Relaxed point defects in Pt3PbSn5 (C2/c)

Each is one defect in a periodic cell, named by the atoms that it adds and removes. Nearby atoms may have rearranged, and its site needn't be the most stable one. Unless it was free, the lattice is the bulk crystal's, which may come from another functional.

One interstitial H atom (HPb4Pt12Sn20), relaxed in r2SCAN with the lattice free:
37
Lattice="6.4096 -0.0032 6.4116 -6.7228 0.0164 6.7244 -9.8348 -9.7849 0.2254" pbc="T T T"
Sn -1.638 -1.576 1.6
Sn -4.962 -4.864 1.734
Sn -8.276 -8.093 1.817
Pt -3.318 -6.456 3.393
Pt -6.782 -9.619 3.563
Sn -1.761 -1.649 4.835
Sn -1.771 -4.807 4.941
Pb 1.505 -1.623 4.885
Sn -5.051 -8.05 5.047
Sn -5.053 -4.935 5.029
Pb -5.047 -1.617 5.014
Sn -8.338 -4.764 5.11
Sn -11.628 -8.087 5.168
Sn -8.381 -8.078 5.154
Pt -0.201 -6.46 6.472
Pt -9.982 -9.744 6.745
Pt -6.789 -6.403 6.684
Pt -3.408 -3.358 6.672
Pt -9.965 -3.309 6.856
Sn -1.561 -1.836 7.942
Sn 1.541 -1.669 8.148
Sn -1.856 -5.026 8.235
Pb -5.111 -8.117 8.289
Sn -5.148 -4.791 8.322
Sn -5.113 -1.635 8.314
Pb -11.682 -8.14 8.449
Sn -8.398 -8.099 8.395
Sn -8.421 -4.945 8.402
H -2.599 -0.639 9.054
Pt -0.261 -3.374 9.761
Pt -6.758 -9.765 9.943
Pt -6.869 -3.284 9.921
Pt -3.52 -6.412 9.99
Sn -1.935 -1.62 11.501
Sn -5.222 -4.905 11.597
Sn -8.478 -8.169 11.652
Pt -10.148 -9.743 13.32
